Relaxed structures: Au3Fe on amorphous SiO2

The learned potential PET-MAD made the oxide and the electrode by melting and quenching. DFT then relaxed the atoms toward forces of 0.1 eV/Å.

A periodic stack of oxide and electrode (Au58Fe19O68Si34), relaxed in r2SCAN:
179
Lattice="10.5 0 0 0 10.5 0 0 0 25.3641" pbc="T T T"
Si 6.505 4.486 0.258
Si 3.764 5.609 0.363
O 8.895 2.263 0.46
O 2.923 4.261 0.753
O 5.277 5.335 0.815
Si 0.286 6.762 0.866
O 9.168 6.921 0.907
O 5.306 9.47 0.868
O 7.905 9.628 0.938
Si 3.967 10.423 0.88
O 0.573 5.175 0.987
O 3.302 6.936 1.129
O 0.854 2.496 1.214
O 2.666 9.518 1.181
O 7.687 4.639 1.36
Si 1.512 3.973 1.492
Si 9.871 2.003 1.725
Si 8.329 5.997 1.939
O 4.077 1.071 2.03
O 1.03 7.636 2.037
Si 2.589 8.11 1.954
O 9.742 0.439 2.24
Si 8.246 10.252 2.386
O 7.302 1.034 2.638
O 7.149 6.871 2.606
O 9.412 2.975 2.93
O 9.458 5.689 3.04
O 1.628 3.997 3.11
O 3.409 8.434 3.334
O 5.589 2.878 3.383
Si 4.403 1.7 3.505
O 7.909 9.178 3.574
O 3.409 5.926 3.744
Si 6.704 1.774 3.944
Si 7.259 7.72 3.978
O 3.025 2.09 4.261
Si 4.095 7.34 4.326
O 5.445 0.793 4.447
Si 9.389 3 4.549
Si 1.822 3.154 4.483
O 5.693 7.65 4.531
Si 9.608 5.943 4.617
O 7.969 2.21 4.893
O 0.407 2.454 4.936
O 0.68 6.355 4.869
Si 2.263 5.903 4.977
O 8.398 7.016 4.955
O 9.284 4.47 5.234
O 2.241 4.357 5.522
O 3.144 7.14 5.693
Au 6.72 9.685 7.811
Au 6.239 1.865 7.881
Au 6.539 7.041 8.036
Au 9.191 7.347 8.049
Au 1.383 7.36 8.014
Au 1.549 10.016 7.979
Au 9.363 10.031 8.038
Au 4.156 10.466 7.99
Au 6.97 4.412 8.201
Au 1.739 4.695 8.183
Au 4.398 5.179 8.243
Au 8.866 2.147 8.429
Au 3.704 2.564 8.426
Au 3.995 7.844 8.37
Au 1.043 2.115 8.605
Au 9.604 4.721 8.741
Au 6.948 0.58 10.278
Au 0.249 6.833 10.421
Au 7.804 6.148 10.54
Au 0.329 10.495 10.462
Fe 1.056 4.178 10.594
Au 5.752 8.46 10.582
Au 8.671 8.814 10.708
Au 3.208 9.953 10.688
Au 7.533 3.278 10.841
Au 3.567 4.419 10.851
Fe 10.05 2.421 11.044
Au 3.094 7.15 11.004
Au 4.63 1.915 11.162
Fe 1.933 2.075 11.165
Fe 9.73 4.744 11.76
Au 5.486 6.003 11.963
Fe 1.293 5.603 12.44
Au 1.16 8.659 12.392
Au 8.578 0.571 12.461
Fe 0.765 3.326 12.715
Au 5.633 10.323 12.658
Fe 2.803 0.827 12.824
Fe 0.595 1.053 12.794
Fe 9.745 6.86 12.859
Au 7.288 7.897 12.949
Fe 3.048 3.153 13.014
Fe 8.857 3.124 13.112
Au 5.976 3.526 13.136
Fe 7.928 5.332 13.154
Au 3.441 6.427 13.802
Fe 9.988 4.925 14.056
Fe 1.741 4.492 14.446
Au 9.364 9.153 14.356
Au 3.962 9.026 14.481
Fe 9.866 1.855 14.614
Fe 1.732 2.155 14.579
Au 4.377 1.33 14.736
Au 7.201 1.654 14.73
Au 0.963 7.066 14.845
Au 1.429 10.06 14.783
Au 6.043 6.205 14.903
Fe 8.681 6.57 14.909
Au 6.643 9.37 15.114
Au 4.199 4.052 15.178
Fe 8.218 4.135 15.153
Fe 0.115 3.583 15.672
Au 8.669 0.34 16.728
Au 0.782 1.296 17.029
Au 6.148 2.976 17.093
Au 8.155 8.1 17.102
Au 0.302 8.859 17.146
Au 5.594 0.267 17.224
Au 2.04 4.459 17.159
Au 10.165 5.944 17.154
Au 5.201 7.987 17.187
Au 3.428 2.101 17.303
Au 7.429 5.467 17.322
Au 2.508 7.134 17.342
Au 2.943 9.833 17.292
Au 8.917 3.028 17.477
Au 4.66 5.323 17.588
O 7.436 9.528 19.596
O 9.304 0.916 19.887
O 1.69 1.206 20.037
O 6.6 6.655 20.024
O 6.87 1.695 20.314
O 4.309 1.927 20.277
Si 7.848 0.41 20.446
O 1.321 5.052 20.52
Si 6.969 8.184 20.455
Si 0.174 1.269 20.678
O 5.745 4.141 20.717
Si 5.646 2.531 20.981
Si 2.963 1.493 21.051
O 0.006 2.789 21.285
Si 6.413 5.53 21.251
O 5.918 8.881 21.538
Si 1.239 3.8 21.627
O 8.123 8.007 21.638
O 3.061 6.687 21.718
O 0.262 0.093 21.76
Si 1.563 6.12 21.769
O 2.507 2.824 21.874
O 7.856 5.067 21.857
O 3.309 0.264 22.047
O 7.845 0.027 22.052
O 0.605 7.375 22.113
O 5.515 6.325 22.353
Si 7.249 9.075 22.541
O 5.49 2.257 22.592
O 1.28 4.893 22.857
Si 4.113 6.935 22.922
Si 0.215 10.387 23.338
O 7.873 2.304 23.399
Si 8.434 5.151 23.377
O 3.936 8.504 23.404
Si 10.307 7.598 23.516
Si 3.21 9.973 23.46
O 9.111 6.566 23.594
O 9.733 9.127 23.651
O 1.643 9.845 23.821
O 10.323 1.332 23.947
Si 6.377 2.052 23.93
O 9.524 4.024 23.868
O 6.92 8.704 24.07
O 3.722 5.96 24.154
Si 9.22 2.477 24.253
O 7.109 5.133 24.285
O 6.416 0.592 24.566
O 3.787 0.396 24.689
O 0.781 7.307 24.787
O 5.994 3.016 25.18
Si 6.632 9.703 25.325

A periodic stack of oxide and electrode (Au58Fe19O68Si34), relaxed in r2SCAN:
179
Lattice="10.5 0 0 0 10.5 0 0 0 27.059" pbc="T T T"
O 6.766 6.573 0.122
O 5.204 4.417 0.388
Si 3.462 7.549 0.513
Si 5.124 2.869 0.852
O 9.322 3.023 0.874
O 6.653 2.362 0.966
Si 0.201 3.893 0.972
Si 5.787 5.752 1.098
O 1.549 3.018 1.207
O 7.116 9.015 1.225
O 4.547 6.742 1.403
O 2.76 8.642 1.458
Si 8.104 2.309 1.687
O 8.491 0.754 1.837
O 2.401 0.708 1.986
O 4.136 2.781 2.145
Si 2.573 2.292 2.228
O 10.498 4.883 2.232
Si 7.969 9.814 2.34
O 6.664 5.308 2.389
Si 2.543 9.729 2.612
O 9.244 8.897 2.674
O 7.858 3.032 3.125
O 1.23 9.313 3.434
Si 7.349 4.494 3.615
O 7.04 10.055 3.635
O 2.163 2.688 3.734
Si 10.26 5.419 3.732
O 3.774 9.788 3.667
O 0.137 6.97 3.767
Si 10.371 8.537 3.764
O 8.693 5.235 4.157
O 4.807 6.638 4.298
O 6.169 4.351 4.742
O 0.822 4.723 4.74
O 10.487 1.012 4.788
Si 2.04 3.698 4.982
O 3.484 4.414 5.239
Si 4.877 5.233 5.176
O 9.833 8.977 5.233
Si 6.741 9.989 5.217
Si 3.866 10.043 5.265
O 5.327 0.244 5.532
O 6.506 8.411 5.609
Si 5.131 7.543 5.651
O 2.582 0.364 5.773
Si 9.627 10.483 5.783
O 8.023 0.172 5.984
Si 1.187 1.169 5.95
O 3.925 8.575 5.985
O 1.592 2.712 6.199
O 5.185 6.147 6.551
O 0.176 0.368 7.014
Au 0.066 6.397 8.281
Au 2.272 4.883 8.455
Au 8.442 8.094 8.673
Au 4.535 6.444 9.013
Au 7.306 1.201 9.096
Au 4.505 0.974 9.239
Au 4.679 3.668 9.165
Au 2.116 2.393 9.298
Au 3.213 8.873 9.266
Au 10.177 3.886 9.388
Au 0.461 8.875 9.436
Au 6.015 9.108 9.404
Au 10.116 1.163 9.494
Au 7.385 3.918 9.644
Au 6.913 6.591 10.439
Au 2.128 6.398 10.673
Au 9.665 6.462 10.831
Au 1.878 0.273 10.897
Au 8.608 9.733 10.913
Fe 4.483 7.572 11.337
Fe 6.363 0.769 11.414
Fe 4.313 9.972 11.476
Au 8.658 2.134 11.65
Au 4.914 4.854 11.668
Au 4.131 2.116 11.908
Fe 2.523 8.5 12.077
Fe 6.317 9.086 12.099
Au 10.301 4.249 12.331
Au 7.63 4.885 12.629
Au 2.477 4.216 12.755
Au 0.727 1.762 12.934
Au 0.167 9.526 12.882
Au 8.486 7.693 13.015
Au 0.848 6.724 13.125
Fe 5.88 6.919 13.055
Fe 7.675 0.089 13.211
Fe 3.53 6.543 13.297
Fe 2.879 10.408 13.295
Fe 5.327 0.2 13.369
Fe 4.401 8.596 13.369
Au 6.549 2.517 13.464
Fe 5.444 4.978 14.291
Fe 6.539 8.792 14.335
Fe 2.335 8.5 14.374
Au 3.096 2.128 14.62
Au 9.519 5.51 14.828
Au 9.029 1.946 14.856
Fe 7.133 6.352 14.895
Fe 4.896 7.052 15.135
Au 0.807 3.525 15.193
Au 9.013 9.55 15.233
Au 1.152 0.144 15.39
Fe 7.412 4.149 15.362
Au 3.209 4.942 15.628
Au 4.075 10.143 15.678
Au 6.748 0.506 15.767
Au 0.403 7.648 15.805
Au 5.301 2.817 15.981
Fe 3.145 7.595 16.127
Fe 5.969 5.313 16.53
Au 6.828 8.014 16.758
Au 9.4 3.396 17.341
Au 9.273 6.123 17.626
Au 0.278 0.97 17.946
Au 1.575 3.478 17.911
Au 1.579 6.198 17.887
Au 9.374 8.922 18.01
Au 1.625 8.991 18
Au 2.926 1.01 18.166
Au 4.239 6.267 18.336
Au 4.316 8.982 18.254
Au 8.182 1.032 18.365
Au 4.199 3.558 18.404
Au 6.937 3.596 18.396
Au 5.545 1.05 18.473
Au 6.894 6.281 18.941
Au 6.888 9.148 19.184
O 0.07 6.812 20.185
O 0.864 1.393 20.783
O 0.419 4.178 20.948
O 1.636 9.158 21.165
Si 0.58 7.901 21.337
Si 10.4 5.647 21.372
Si 0.248 2.688 21.588
Si 1.502 0.209 21.74
O 9.188 2.399 21.781
O 9.692 8.566 21.846
O 8.896 5.51 21.979
O 2.834 0.95 22.332
O 6.628 2.268 22.404
O 0.854 6.606 22.363
O 3.722 6.271 22.458
O 8.263 0.026 22.603
O 6.529 6.648 22.597
Si 8.11 1.616 22.672
O 3.466 3.651 22.926
O 0.432 0.056 22.965
O 1.043 2.749 23.014
Si 9.572 9.676 23.003
Si 2.589 2.31 23.239
Si 7.824 5.825 23.157
Si 5.062 6.786 23.28
Si 3.431 5.118 23.633
O 7.198 4.505 23.822
O 4.888 8.294 23.816
Si 6.762 2.977 23.903
O 8.119 2.107 24.254
O 8.556 6.62 24.346
O 4.782 5.634 24.45
O 9.504 9.049 24.466
O 2.183 5.167 24.663
O 2.951 1.886 24.751
O 5.487 2.675 24.807
O 4.851 0.079 25.04
Si 9.503 7.613 25.189
Si 5.107 9.009 25.246
O 0.481 7.02 25.336
Si 4.418 1.587 25.353
O 6.629 8.773 25.729
Si 1.394 5.83 25.921
O 4.12 8.365 26.343
O 0.455 4.732 26.667
O 8.912 7.88 26.669
O 4.346 1.863 26.924
O 2.409 6.47 27.001
Si 7.346 8.066 26.995

A periodic stack of oxide and electrode (Au58Fe19O68Si34), relaxed in r2SCAN:
179
Lattice="10.5 0 0 0 10.5 0 0 0 27.9037" pbc="T T T"
O 4.79 1.497 0.122
O 7.75 8.385 0.823
Si 9.122 7.526 0.921
O 2.712 0.268 1.139
Si 6.269 8.942 1.083
Si 5.372 1.364 1.622
O 10.119 8.588 1.577
O 6.157 10.455 1.74
O 9.324 6.16 1.796
O 5.68 7.786 2.021
O 5.999 2.812 2.132
O 0.506 0.328 2.268
O 1.487 6.003 2.321
O 3.701 4.401 2.397
Si 2.079 0.666 2.608
O 4.08 1.642 2.684
Si 10.462 5.63 2.843
Si 10.059 9.657 2.763
Si 4.619 3.202 2.988
O 10.403 4.026 3.061
Si 2.852 5.612 3.123
O 8.594 10.241 3.234
O 1.688 2.115 3.307
O 3.866 6.823 3.449
Si 5.381 7.38 3.527
O 2.65 10.079 3.693
Si 0.352 2.772 3.994
O 0.168 8.956 4.08
O 6.396 6.302 4.242
O 9.48 1.946 4.264
O 10.136 6.301 4.273
O 5.581 8.735 4.402
O 4.822 3.491 4.538
Si 8.504 0.684 4.581
O 2.323 5.154 4.557
O 6.953 1.11 4.938
Si 2.934 10.072 5.294
O 4.063 0.769 5.424
O 0.915 3.172 5.478
Si 0.039 9.356 5.638
Si 6.755 6.144 5.845
O 9.238 10.341 5.791
Si 5.619 0.989 5.932
Si 1.792 4.465 5.898
Si 9.97 6.409 5.872
Si 5.31 8.739 6.014
O 3.673 8.792 6.028
O 1.453 10.109 6.019
Si 4.794 3.737 6.143
O 8.366 6.034 6.132
O 5.891 4.897 6.423
O 10.256 7.935 6.382
O 3.24 4.064 6.622
O 0.66 5.477 6.553
O 6.086 7.446 6.588
O 5.917 10.081 6.704
O 5.451 2.374 6.768
Au 8.847 3.82 9.219
Au 8.838 6.524 9.325
Au 3.57 7.782 9.372
Au 8.919 9.175 9.424
Au 0.961 2.603 9.473
Au 3.47 5.115 9.525
Au 0.879 7.793 9.48
Au 6.348 7.836 9.519
Au 1.031 10.433 9.468
Au 6.295 5.19 9.609
Au 6.467 10.497 9.62
Au 3.714 2.474 9.658
Au 3.716 10.364 9.908
Au 9.026 1.259 9.968
Au 6.408 2.586 10.038
Au 0.743 5.211 10.098
Au 4.631 6.493 11.594
Au 8.693 5.088 11.701
Au 2.411 3.654 11.808
Fe 10.267 2.78 11.894
Au 5.576 9.151 11.91
Au 8.228 7.95 11.987
Au 0.471 0.078 12.176
Fe 8.093 2.457 12.247
Fe 8.181 0.196 12.348
Au 0.497 7.407 12.267
Au 6.157 4.403 12.488
Au 2.864 8.777 12.508
Au 5.721 1.333 12.607
Au 2.999 0.987 13.025
Fe 0.472 4.941 13.076
Au 2.795 6.044 13.565
Fe 9.485 1.42 13.711
Fe 0.996 2.721 13.784
Au 6.154 7.085 13.772
Fe 9.361 3.704 13.854
Au 4.081 3.45 13.984
Fe 8.983 6.131 13.997
Fe 7.06 9.793 14.001
Au 9.643 8.975 14.182
Fe 4.725 9.596 14.321
Au 7.023 2.914 14.62
Fe 0.487 6.576 14.809
Au 1.075 0.247 15.088
Fe 1.269 4.52 15.207
Fe 5.862 0.632 15.277
Au 2.511 8.18 15.397
Fe 10.256 2.611 15.629
Fe 7.421 8.426 15.643
Fe 9.669 4.913 15.785
Au 8.519 0.512 15.904
Au 7.071 5.652 15.875
Au 4.229 5.817 15.936
Fe 5.202 8.296 15.912
Au 2.507 2.437 16.021
Fe 9.195 7.196 16.095
Au 3.658 10.45 16.503
Au 5.129 3.129 16.59
Fe 6.309 9.909 16.89
Au 8.086 3.129 17.09
Au 0.299 9.016 17.164
Au 0.897 6.31 17.354
Au 0.795 3.494 17.889
Au 10.178 0.972 18.247
Au 8.208 8.517 18.217
Au 8.58 5.752 18.327
Au 2.693 8.358 18.43
Au 5.762 5.664 18.454
Au 5.399 8.324 18.69
Au 2.237 0.548 18.8
Au 7.593 0.719 18.83
Au 3.421 3.034 18.887
Au 3.076 5.704 18.851
Au 4.942 0.573 18.963
Au 6.186 3.105 19.239
Au 8.98 3.28 19.647
Au 0.387 5.294 19.884
O 9.074 8.668 20.594
O 1.483 8.044 21.255
O 7.051 7.144 21.447
Si 0.01 8.678 21.48
O 0.279 10.269 21.58
O 4.303 7.758 21.707
O 2.655 5.798 21.906
Si 8.201 8.193 21.931
O 5.219 5.288 22.112
Si 2.728 7.407 22.087
Si 5.618 6.869 22.192
O 0.911 2.131 22.481
O 3.214 3.437 22.719
O 9.67 7.896 22.69
Si 3.763 4.945 22.752
Si 0.425 0.653 22.9
O 7.417 9.171 22.987
Si 1.773 3.136 23.412
O 5.888 7.245 23.749
O 2.5 7.709 23.671
O 0.935 4.49 23.768
O 9.614 0.576 23.91
O 1.368 10.383 24.023
O 3.798 5.522 24.28
Si 6.721 8.513 24.324
O 2.073 2.414 24.817
Si 3.005 6.795 24.93
O 9.831 6.161 25.05
O 5.671 9.475 25.095
Si 0.095 10.409 25.083
Si 0.585 5.143 25.232
O 7.861 7.949 25.323
O 10.242 8.932 25.604
O 1.785 6.114 25.749
Si 9.366 7.557 25.769
O 3.84 7.74 25.931
O 0.285 1.049 26.233
Si 1.223 2.398 26.193
O 0.436 3.841 26.244
Si 4.583 9.139 26.272
O 3.49 10.327 26.509
O 2.334 2.186 27.339
O 9.476 7.146 27.317
O 5.424 8.957 27.628
Si 3.296 0.931 27.695
